Relaxed surfaces of VNb15BeMn15 (R3m)

Miller indices refer to the conventional cell with roughly a = 8.6 Å, c = 21.1 Å. A slab's termination, or an adsorbate's site, needn't be the most stable one. Unless it was free, the lattice is the bulk crystal's, which may come from another functional.

A (11-20) slab (3 Be, 45 Mn, 45 Nb and 3 V atoms), relaxed in r2SCAN with the first 32 atoms held:
96
Lattice="8.5935 0 0 -0.0055 12.155 0 0 0 25.5781" pbc="T T F"
Nb 2.147 3.041 11.738
Nb 6.442 3.036 11.739
Mn 4.293 4.576 11.714
Mn 8.59 4.555 11.738
Nb 2.166 6.078 11.722
Nb 6.422 6.07 11.731
Mn 4.314 7.574 11.688
Mn 8.578 7.597 11.729
Nb 2.142 9.114 11.742
Nb 6.441 9.118 11.743
Mn 4.291 10.633 11.744
Nb 6.465 0.001 11.76
Mn 0.02 1.496 11.794
Mn 4.284 1.52 11.753
Mn 8.587 10.653 11.768
Nb 2.122 12.148 11.751
Be 2.063 1.459 13.89
Mn 6.469 1.499 13.89
Nb 4.284 3.031 13.89
Nb 8.582 3.017 13.89
Mn 2.147 4.541 13.89
Mn 6.436 4.553 13.89
Nb 0 6.08 13.89
Nb 4.29 6.077 13.89
Mn 2.15 7.601 13.89
Mn 6.438 7.598 13.89
Nb -0.003 9.144 13.89
Nb 4.291 9.115 13.89
Mn 2.111 10.687 13.89
Mn 6.468 10.655 13.89
V 8.558 12.134 13.89
Nb 4.294 12.153 13.89
Nb 6.441 0.01 7.397
Nb 2.155 3.044 7.401
Nb 6.433 3.022 7.403
Nb 6.414 6.03 7.389
Nb 2.146 9.121 7.442
Nb 6.427 9.141 7.389
Nb 2.142 12.144 7.398
Nb 2.181 6.069 7.462
Mn 4.301 1.524 7.621
Mn 8.585 1.52 7.613
Mn 0.01 4.536 7.627
Mn 0.004 10.64 7.615
Mn 4.279 10.637 7.622
Mn 4.288 4.602 7.675
Mn 8.477 7.594 7.686
Mn 4.412 7.524 7.763
Be 6.373 7.528 9.488
Nb 4.294 0.001 9.569
Mn 2.146 1.524 9.574
Mn 6.445 1.526 9.594
Nb 0 3.042 9.561
Nb 4.294 3.068 9.573
Mn 2.172 4.584 9.571
Mn 6.416 4.605 9.573
V 4.295 6.067 9.56
Nb 8.579 6.076 9.575
Mn 2.168 7.577 9.579
Nb 4.301 9.093 9.591
Nb 8.562 9.104 9.574
Mn 2.138 10.623 9.573
Mn 6.437 10.624 9.572
Nb 8.587 12.153 9.564
Mn 0.014 1.494 15.991
Mn 4.291 1.517 16.039
Nb 2.137 6.083 16.042
Nb 6.448 6.057 16.047
Nb 2.141 9.112 16.049
Mn -0.001 10.654 16.027
Nb 2.121 12.15 16.037
Nb 6.46 12.154 16.049
Nb 2.148 3.037 16.057
Nb 6.443 3.037 16.073
Mn 0.005 4.552 16.068
Mn 4.288 4.568 16.06
Mn 4.335 7.587 16.102
Mn 8.55 7.603 16.1
Nb 6.443 9.132 16.061
Mn 4.285 10.632 16.057
Mn 2.143 1.524 17.997
Mn 6.459 1.529 17.991
Mn 2.19 4.582 18.007
Mn 6.411 4.641 18.023
V 4.209 6.011 18.025
Mn 2.166 7.558 18.007
Mn 2.134 10.632 18.002
Mn 6.443 10.598 18.02
Be 6.402 7.542 18.069
Nb 0.009 3.037 18.228
Nb 4.292 3.071 18.238
Nb 0.07 6.049 18.23
Nb 0.055 9.145 18.231
Nb 4.218 9.116 18.226
Nb -0.004 12.153 18.232
Nb 4.286 12.151 18.217

A (10-14) slab (3 Be, 45 Mn, 45 Nb and 3 V atoms), relaxed in r2SCAN with the first 32 atoms held:
96
Lattice="8.5963 0 0 0 12.155 0 0 0 25.6271" pbc="T T F"
Mn 4.298 4.607 11.739
Be 4.298 7.534 11.687
Mn 0 1.496 11.797
Mn 4.298 1.52 11.777
Nb 2.151 3.033 11.769
Nb 6.446 3.033 11.769
Mn 0 4.55 11.765
Nb 2.159 6.067 11.751
Nb 6.437 6.067 11.751
Mn 0 7.595 11.768
Nb 2.147 9.115 11.772
Nb 6.45 9.115 11.772
Mn 4.298 10.616 11.772
Mn 0 10.652 11.799
Nb 2.13 12.153 11.792
Nb 6.466 12.153 11.792
Mn 2.096 1.493 13.94
Mn 6.5 1.493 13.94
Nb 0 3.013 13.909
Nb 4.298 3.034 13.919
Mn 2.152 4.552 13.919
Mn 6.445 4.552 13.919
Nb 0 6.076 13.923
Nb 4.298 6.072 13.923
Mn 2.161 7.593 13.908
Mn 6.435 7.593 13.908
Nb 0 9.14 13.921
Nb 4.298 9.105 13.909
Mn 2.122 10.649 13.918
Mn 6.474 10.649 13.918
V 0 12.13 13.89
Nb 4.298 12.151 13.916
Nb 2.225 3.077 7.439
Nb 6.371 3.077 7.439
Nb 2.163 9.117 7.436
Nb 6.433 9.117 7.436
Nb 2.222 12.117 7.433
Nb 6.375 12.117 7.433
Nb 2.179 6.078 7.458
Nb 6.417 6.078 7.458
Be 0 1.523 7.606
Mn 0 10.661 7.637
Mn 4.298 1.528 7.665
Mn 0 4.517 7.65
Mn 4.298 4.616 7.716
Mn 4.298 7.533 7.723
Mn 0 7.603 7.674
Mn 4.298 10.626 7.658
Nb 4.298 0.003 9.625
Mn 2.106 1.523 9.567
Mn 6.491 1.523 9.567
Nb 0 3.061 9.608
Nb 4.298 3.059 9.627
Mn 2.179 4.575 9.607
Mn 6.417 4.575 9.607
Nb 0 6.078 9.593
V 4.298 6.058 9.571
Mn 2.191 7.571 9.638
Mn 6.405 7.571 9.638
Nb 0 9.11 9.591
Nb 4.298 9.09 9.616
Mn 2.156 10.631 9.608
Mn 6.44 10.631 9.608
Nb 0 12.132 9.612
Be 0 1.482 16.128
Mn 4.298 1.515 16.081
Nb 2.138 3.034 16.089
Nb 6.459 3.034 16.089
Mn 0 4.536 16.104
Mn 4.298 4.562 16.094
Nb 2.143 6.075 16.096
Nb 6.454 6.075 16.096
Mn 0 7.602 16.083
Mn 4.298 7.582 16.095
Nb 2.151 9.114 16.099
Nb 6.446 9.114 16.099
Mn 4.298 10.635 16.083
Mn 0 10.67 16.06
Nb 2.117 12.146 16.061
Nb 6.48 12.146 16.061
Mn 2.028 1.517 17.967
Mn 6.569 1.517 17.967
Mn 2.196 4.605 18.049
Mn 6.4 4.605 18.049
Mn 2.164 7.555 18.048
Mn 6.433 7.555 18.048
Mn 2.159 10.611 18.035
Mn 6.437 10.611 18.035
V 4.298 6.059 18.06
Nb 4.298 3.094 18.234
Nb 4.298 12.14 18.206
Nb 0 3.065 18.279
Nb 0 6.088 18.26
Nb 0 9.1 18.264
Nb 4.298 9.069 18.261
Nb 0 12.118 18.286

A (0001) slab (2 Be, 30 Mn, 30 Nb and 2 V atoms), relaxed in r2SCAN with the first 32 atoms held:
64
Lattice="8.5963 0 0 -4.2981 7.4446 0 0 0 29.5855" pbc="T T F"
Mn 2.122 1.225 11.785
Mn 6.474 1.225 11.785
Mn 0 4.963 11.783
Mn 4.298 4.994 11.785
V 0 0 12.616
Nb -2.148 3.723 12.65
Nb 2.148 3.723 12.65
Nb 0 7.443 12.65
Mn 0 2.421 13.533
Mn 4.298 2.482 13.522
Mn -2.202 6.234 13.533
Mn 2.202 6.234 13.533
Nb 2.139 1.235 14.386
Nb 6.457 1.235 14.386
Nb 0 4.963 14.405
Nb 4.298 4.975 14.386
Be 0 0 15.18
Mn -2.146 3.724 15.282
Mn 2.146 3.724 15.282
Mn 0 7.442 15.282
Nb 0 2.484 16.162
Nb 4.298 2.482 16.165
Nb -2.147 6.202 16.162
Nb 2.147 6.202 16.162
Mn 2.137 1.234 17.028
Mn 6.46 1.234 17.028
Mn 4.298 4.977 17.028
Mn 0 4.963 17.072
Nb 0 0 17.901
Nb -2.13 3.733 17.931
Nb 2.13 3.733 17.931
Nb 0 7.423 17.931
Nb 0 0 7.634
Mn 0 2.236 8.54
Mn -2.361 6.326 8.54
Mn 2.361 6.326 8.54
Nb 2.227 1.286 9.11
Nb 6.369 1.286 9.11
Nb 4.298 4.873 9.11
Nb 0 4.963 9.171
Mn 0 0 10.131
Mn -2.128 3.734 10.069
Mn 2.128 3.734 10.069
Mn 0 7.42 10.069
Nb 4.298 2.482 10.843
Nb 0 2.435 10.889
Nb -2.189 6.227 10.889
Nb 2.189 6.227 10.889
Mn 4.298 2.482 18.731
Mn 0 2.466 18.823
Mn -2.163 6.212 18.823
Mn 2.163 6.212 18.823
V 0 4.963 19.573
Nb 2.236 1.291 19.759
Nb 6.36 1.291 19.759
Nb 4.298 4.863 19.759
Mn 0 0 20.377
Mn -1.917 3.856 20.4
Mn 1.917 3.856 20.4
Mn 0 7.177 20.4
Nb 0 2.434 21.27
Nb -2.191 6.228 21.27
Nb 2.191 6.228 21.27
Be 0 4.963 21.794

A (10-11) slab (2 Be, 30 Mn, 30 Nb and 2 V atoms), relaxed in r2SCAN with the first 24 atoms held:
64
Lattice="8.5935 0 0 -4.294 7.4438 0 0 0 27.9511" pbc="T T F"
Mn 2.183 1.282 11.822
Mn 6.419 1.256 11.803
Mn 4.28 4.912 11.822
Mn 0.015 4.955 11.802
Nb 0 2.479 12.668
V 4.33 2.463 12.657
Nb -2.142 6.201 12.666
Nb 2.152 6.205 12.668
Mn 4.3 0.029 13.535
Be 2.237 3.672 13.512
Mn 6.424 3.704 13.535
Mn -4.291 7.442 13.543
Nb 2.172 1.239 14.411
Nb 6.428 1.251 14.408
Nb 4.311 4.943 14.411
Nb 0.015 4.955 14.419
Mn 4.28 2.492 15.245
Mn 0.015 2.487 15.291
Mn -2.137 6.198 15.298
Mn 2.153 6.188 15.291
Nb 0 0 16.179
Nb -2.142 3.717 16.178
Nb 2.152 3.72 16.181
Nb 0.009 7.442 16.178
Nb 0.002 2.484 7.555
Nb 4.301 2.479 7.552
Nb -2.143 6.202 7.553
Nb 2.149 6.201 7.555
Mn 4.297 0.003 8.383
Mn 2.155 3.719 8.389
Mn 6.444 3.72 8.383
Mn -4.291 7.442 8.375
Nb 2.153 1.238 9.092
Nb 6.446 1.24 9.094
Nb 0 4.964 9.102
Nb 4.303 4.96 9.092
Mn -0.002 2.477 9.991
Mn 4.303 2.478 10.02
Mn -2.146 6.203 10.008
Mn 2.153 6.208 9.991
Nb 4.299 0.024 10.917
Nb 2.173 3.709 10.905
Nb 6.427 3.708 10.917
Nb -4.292 7.443 10.898
Mn 0.003 4.962 17.004
Mn 2.156 1.237 17.104
Mn 6.46 1.232 17.098
Mn 4.305 4.958 17.104
Nb -2.157 6.21 17.899
Nb 4.357 2.447 17.99
Nb -0.008 2.497 18.024
Nb 2.132 6.203 18.024
Mn 2.231 3.675 18.772
Mn -4.229 7.406 18.828
Mn -2.167 3.786 18.869
Mn -0.062 7.429 18.869
V -0.027 4.979 19.434
Nb 2.155 1.292 19.688
Nb 4.257 4.931 19.688
Nb 6.494 1.212 19.773
Be -2.067 6.157 20.237
Mn 4.596 2.309 20.29
Mn 0.329 3.088 20.293
Mn 1.789 5.616 20.293

A (10-17) slab (4 Be, 60 Mn, 60 Nb and 4 V atoms), relaxed in r2SCAN with the first 52 atoms held:
128
Lattice="8.5963 0 0 -4.2981 18.7339 0 0 0 26.6125" pbc="T T F"
Mn 4.298 0 11.229
Mn -2.146 9.362 11.221
Mn 2.146 9.362 11.221
Mn 4.298 18.706 11.243
Nb 2.151 1.475 11.569
Nb 6.446 1.475 11.569
Nb 0 10.841 11.573
Nb 4.298 10.845 11.575
Mn 0 2.952 11.912
Mn 4.298 3.013 11.9
Mn -2.137 12.326 11.908
Mn 2.137 12.326 11.908
Nb 2.159 4.432 12.246
Nb 6.437 4.432 12.246
Nb 0 13.796 12.256
Nb 4.298 13.828 12.275
Be 4.298 5.874 12.52
Mn 0 5.915 12.613
Mn -2.176 15.298 12.619
Mn 2.176 15.298 12.619
V 4.298 16.745 12.931
Nb 2.147 7.394 12.966
Nb 6.45 7.394 12.966
Nb 0 16.76 12.961
Mn 0 8.884 13.345
Mn 4.298 8.854 13.31
Mn -2.202 18.211 13.328
Mn 2.202 18.211 13.328
Nb 0 0.964 13.647
Nb 4.298 0.982 13.661
Nb -2.13 10.346 13.682
Nb 2.13 10.346 13.682
Mn 2.152 2.46 14.009
Mn 6.445 2.46 14.009
Mn 0 11.804 14.03
Mn 4.298 11.831 14.017
Nb 0 3.942 14.362
Nb 4.298 3.938 14.361
Nb -2.151 13.306 14.356
Nb 2.151 13.306 14.356
Mn 2.161 5.423 14.696
Mn 6.435 5.423 14.696
Mn 0 14.783 14.7
Mn 4.298 14.844 14.688
Nb 4.298 6.893 15.044
Nb -2.159 16.263 15.034
Nb 2.159 16.263 15.034
Nb 0 6.925 15.063
Be 4.298 17.705 15.308
Mn 2.122 8.395 15.407
Mn 6.474 8.395 15.407
Mn 0 17.746 15.401
Nb 2.142 2.542 7.558
Nb 6.454 2.542 7.558
Mn 0 3.912 7.962
Mn 4.298 3.989 8.03
Nb 2.176 5.484 8.088
Nb 6.421 5.484 8.088
Nb 4.298 14.819 8.273
Mn 0 6.898 8.644
Mn 4.298 6.815 8.664
Mn -2.384 16.299 8.702
Mn 2.384 16.299 8.702
Nb 4.298 17.802 8.726
Nb 2.165 8.423 8.753
Nb 6.432 8.423 8.753
Nb 0 17.813 8.858
Mn 2.174 0.571 9.203
Mn 6.422 0.571 9.203
Mn 4.298 9.847 9.316
Mn 0 9.886 9.318
Nb -2.22 11.319 9.423
Nb 2.22 11.319 9.423
Nb 0 1.962 9.453
Nb 4.298 1.994 9.453
Mn 2.17 3.486 9.81
Mn 6.427 3.486 9.81
Be 0 12.659 9.888
Mn 4.298 12.9 9.921
V 4.298 4.921 10.119
Nb -2.085 14.302 10.111
Nb 2.085 14.302 10.111
Nb 0 4.94 10.168
Mn 2.194 6.393 10.544
Mn 6.403 6.393 10.544
Mn 0 15.83 10.542
Mn 4.298 15.773 10.6
Nb 0 7.895 10.846
Nb 4.298 7.87 10.874
Nb -2.198 17.24 10.876
Nb 2.198 17.24 10.876
V 0 9.823 15.667
Nb 2.137 0.477 15.759
Nb 6.459 0.477 15.759
Nb 4.298 9.853 15.753
Mn 0 1.947 16.123
Mn 4.298 1.944 16.113
Mn -2.03 11.273 16.147
Mn 2.03 11.273 16.147
Nb 2.169 3.451 16.456
Nb 6.427 3.451 16.456
Nb 0 12.812 16.467
Nb 4.298 12.79 16.476
Mn -2.161 14.313 16.605
Mn 2.161 14.313 16.605
Mn 4.298 4.935 16.743
Mn 0 4.883 16.752
Nb 0 15.797 17.141
Nb 4.298 15.726 17.163
Mn -2.219 17.3 17.246
Mn 2.219 17.3 17.246
Nb 2.057 6.396 17.252
Nb 6.539 6.396 17.252
Mn 0 8.12 17.272
Mn 4.298 7.773 17.38
Be 0 10.621 17.733
Nb 2.162 9.293 17.778
Nb 6.434 9.293 17.778
Nb 4.298 0.041 17.859
Mn 4.298 10.586 17.864
Nb -4.298 18.731 17.882
Mn 2.111 1.534 18.03
Mn 6.485 1.534 18.03
V 4.298 2.976 18.39
Nb 0 2.906 18.465
Mn 2.457 4.326 18.655
Mn 6.139 4.326 18.655
Nb 4.298 5.843 19.054

A (20-25) slab (4 Be, 60 Mn, 60 Nb and 4 V atoms), relaxed in r2SCAN with the first 44 atoms held:
128
Lattice="8.5963 0 0 -4.2981 18.7301 0 0 0 25.9512" pbc="T T F"
Mn 4.298 2.959 11.247
Mn -2.122 12.336 11.237
Mn 2.122 12.336 11.237
Mn 0 2.941 11.272
Nb 2.13 1.481 11.61
Nb 6.466 1.481 11.61
Nb 4.298 10.831 11.582
Nb 0 10.868 11.586
Mn 2.161 9.36 11.928
Mn 6.435 9.36 11.928
Mn 0 18.71 11.944
Mn 0 0.022 11.962
Nb 0 7.886 12.291
Nb 4.298 7.882 12.291
Nb -2.152 17.25 12.288
Nb 2.152 17.25 12.288
Mn 2.152 6.401 12.636
Mn 6.445 6.401 12.636
Be 0 15.691 12.568
Mn 4.298 15.769 12.633
Nb 0 4.901 12.98
Nb 4.298 4.924 12.984
Nb -2.139 14.278 12.967
Nb 2.139 14.278 12.967
Mn 4.298 12.805 13.328
Mn 0 12.854 13.291
Mn 2.096 3.429 13.359
Mn 6.5 3.429 13.359
V 0 1.94 13.658
Nb 4.298 1.966 13.679
Nb -2.148 11.33 13.681
Nb 2.148 11.33 13.681
Mn 2.122 0.506 14.025
Mn 6.474 0.506 14.025
Mn 0 9.859 14.035
Mn 4.298 9.84 14.06
Nb 2.168 8.38 14.399
Nb 6.428 8.38 14.399
Nb 0 17.73 14.371
Nb 4.298 17.767 14.374
Mn 0 6.88 14.733
Mn -2.137 16.259 14.717
Mn 2.137 16.259 14.717
Mn 4.298 6.922 14.751
Nb 2.144 0.425 7.568
Nb 6.452 0.425 7.568
Mn 2.788 8.244 8.016
Mn 5.808 8.244 8.015
Mn 0 17.749 7.984
Mn 4.298 17.766 7.967
Nb -2.136 16.211 8.086
Nb 2.137 16.211 8.086
Nb 0 6.864 8.243
V 4.298 6.775 8.374
Mn 2.101 5.417 8.631
Mn 6.495 5.417 8.632
Nb 0 3.911 8.691
Nb 4.298 3.884 8.748
Mn 0 14.764 8.712
Mn 4.298 14.812 8.66
Nb -2.122 13.28 8.794
Nb 2.122 13.28 8.793
Mn 2.151 2.408 9.214
Mn 6.445 2.408 9.214
Mn 4.298 11.76 9.314
Mn -0.001 11.951 9.365
Nb 0 1.008 9.471
Nb 4.298 0.996 9.471
Nb -2.106 10.344 9.465
Nb 2.106 10.344 9.465
Be 4.298 8.984 9.605
Mn -2.154 18.219 9.828
Mn 2.154 18.219 9.828
Mn 0 8.843 9.89
Nb 2.211 7.421 10.165
Nb 6.385 7.421 10.165
Nb 0 16.733 10.197
Nb 4.298 16.746 10.185
Mn 0 5.913 10.509
Mn 4.298 5.842 10.58
Mn -2.107 15.248 10.573
Mn 2.107 15.248 10.573
Nb 2.128 4.423 10.857
Nb 6.468 4.423 10.857
V 0 13.762 10.851
Nb 4.298 13.782 10.869
Nb 2.14 5.435 15.087
Nb 6.456 5.435 15.087
Nb 0 14.801 15.098
Nb 4.298 14.818 15.099
Mn 4.298 3.954 15.432
Be 0 3.942 15.478
Mn -2.152 13.327 15.455
Mn 2.151 13.327 15.455
Nb 2.113 2.458 15.749
Nb 6.483 2.458 15.75
Nb 4.298 11.837 15.728
Nb 0 11.829 15.79
Mn 0 1.014 16.11
Mn 4.298 1.003 16.139
Mn -2.252 10.352 16.195
Mn 2.252 10.352 16.195
V 4.298 8.84 16.34
Nb 0 8.9 16.51
Nb -2.149 18.218 16.504
Nb 2.149 18.218 16.504
Mn 2.209 7.432 16.645
Mn 6.388 7.432 16.645
Mn 4.298 16.811 16.739
Mn 0 16.818 16.765
Nb 0 5.976 17.206
Nb 4.298 5.985 17.174
Mn 2.029 4.395 17.268
Mn 6.567 4.395 17.268
Mn 4.298 13.746 17.343
Mn 0 13.856 17.318
Nb -2.154 15.321 17.259
Nb 2.154 15.321 17.259
Nb 4.298 2.996 17.832
Be 4.298 10.802 17.822
Nb -2.15 12.419 17.814
Nb 2.15 12.419 17.814
Nb 0 2.98 17.918
Mn 0 11.055 17.901
Mn 2.138 1.437 18.001
Mn 6.459 1.437 18.001
Nb 0 0.033 18.406
Nb 4.298 0.061 18.406

A (21-31) slab (4 Be, 60 Mn, 60 Nb and 4 V atoms), relaxed in r2SCAN with the first 48 atoms held:
128
Lattice="8.5935 0 0 4.2886 18.7323 0 0 0 25.6223" pbc="T T F"
Nb 2.142 8.378 10.879
Nb 6.441 8.382 10.879
Nb 4.285 17.746 10.881
Nb 8.588 17.748 10.882
Mn 2.144 0.494 11.23
Mn 6.45 0.496 11.231
Mn 4.291 9.857 11.227
Mn 8.587 9.882 11.208
Nb 4.296 1.998 11.585
Nb 8.591 1.971 11.578
Nb 6.46 11.343 11.56
Nb 10.716 11.333 11.567
Mn 2.174 3.469 11.932
Mn 6.411 3.501 11.939
Mn 4.279 12.82 11.915
Mn 8.608 12.806 11.87
V 4.264 4.908 12.271
Nb 8.593 4.927 12.275
Nb 6.436 14.292 12.277
Nb 10.735 14.297 12.279
Be 6.357 6.35 12.611
Mn 2.17 6.388 12.62
Mn 8.585 15.771 12.626
Mn 4.288 15.785 12.654
Nb 4.282 7.865 12.968
Nb 8.578 7.879 12.971
Nb 6.416 17.243 12.981
Nb 10.754 17.249 12.992
Mn 6.441 9.349 13.318
Mn 10.73 9.361 13.32
Mn 8.573 18.729 13.334
Mn 4.308 18.697 13.368
Nb 2.147 1.481 13.668
Nb 6.442 1.476 13.668
Nb 4.294 10.847 13.671
Nb 8.584 10.844 13.67
Mn 4.293 2.981 13.997
Mn 8.59 2.955 14.016
Mn 6.444 12.327 14.02
Mn 10.732 12.324 14.019
Nb 2.166 4.441 14.349
Nb 6.422 4.431 14.356
Nb 4.291 13.829 14.374
Nb 8.585 13.801 14.367
Mn 4.314 5.905 14.659
Mn 8.578 5.918 14.704
Mn 6.405 15.331 14.728
Mn 10.762 15.3 14.721
Nb 10.639 12.222 7.452
Nb 4.286 3.039 7.556
Nb 8.598 3.043 7.556
Nb 6.552 12.323 7.641
Mn 2.162 4.43 7.973
Mn 6.433 4.442 7.983
Mn 4.049 13.715 8.034
Nb 4.294 5.999 8.072
Nb 8.59 6.003 8.092
Mn 8.754 13.634 8.098
Nb 6.435 15.343 8.117
Nb 10.72 15.321 8.064
Mn 6.423 7.42 8.641
Mn 8.567 16.747 8.627
Mn 4.299 16.75 8.623
Mn 2.169 7.429 8.66
Nb 4.303 8.933 8.749
Nb 8.583 8.997 8.743
Nb 6.438 18.272 8.73
Nb 10.733 18.29 8.74
Mn 4.301 1.048 9.206
Mn 8.59 1.046 9.201
Mn 6.508 10.448 9.22
Mn 10.672 10.479 9.214
Nb 6.442 2.455 9.445
Nb 4.254 11.814 9.426
Nb 2.149 2.45 9.455
V 8.628 11.836 9.499
Be 10.687 13.286 9.739
Mn 8.598 3.965 9.818
Mn 6.46 13.315 9.794
Mn 4.289 3.971 9.85
Nb 2.169 5.426 10.196
Nb 6.42 5.42 10.192
Nb 4.254 14.775 10.18
Nb 8.6 14.781 10.199
Mn 8.581 6.914 10.536
Mn 6.431 16.26 10.513
Mn 10.732 16.269 10.52
Mn 4.312 6.878 10.582
Nb 2.157 7.368 15.082
Nb 6.416 7.379 15.072
V 4.288 16.723 15.075
Nb 8.57 16.744 15.074
Mn 8.584 8.807 15.391
Mn 4.294 8.866 15.425
Mn 10.755 18.19 15.416
Be 6.357 18.121 15.485
Nb 8.612 0.963 15.733
Nb 10.723 10.321 15.732
Nb 4.269 0.975 15.776
Nb 6.458 10.361 15.788
Mn 2.151 2.451 16.096
Mn 6.457 2.452 16.092
Mn 4.254 11.797 16.067
Mn 8.663 11.82 16.119
Nb 4.287 3.938 16.48
Nb 8.58 3.926 16.484
Nb 6.423 13.278 16.527
Nb 10.741 13.307 16.507
Mn 2.147 5.472 16.607
Mn 6.432 5.459 16.623
Mn 8.596 14.781 16.604
Mn 4.302 14.861 16.582
Nb 10.761 16.233 17.135
Mn 4.414 17.725 17.149
Nb 4.295 6.901 17.239
Nb 8.582 6.864 17.174
Nb 6.4 16.194 17.198
Mn 6.372 8.387 17.304
Mn 8.486 17.769 17.259
Mn 2.257 8.488 17.354
V 8.487 9.643 17.665
Nb 4.306 9.861 17.74
Nb 6.436 0.418 17.765
Nb 2.114 0.462 17.871
Mn 8.828 1.748 17.943
Mn 4.622 1.836 17.935
Mn 7.262 11.056 18.02
Be 10.403 11.054 17.967
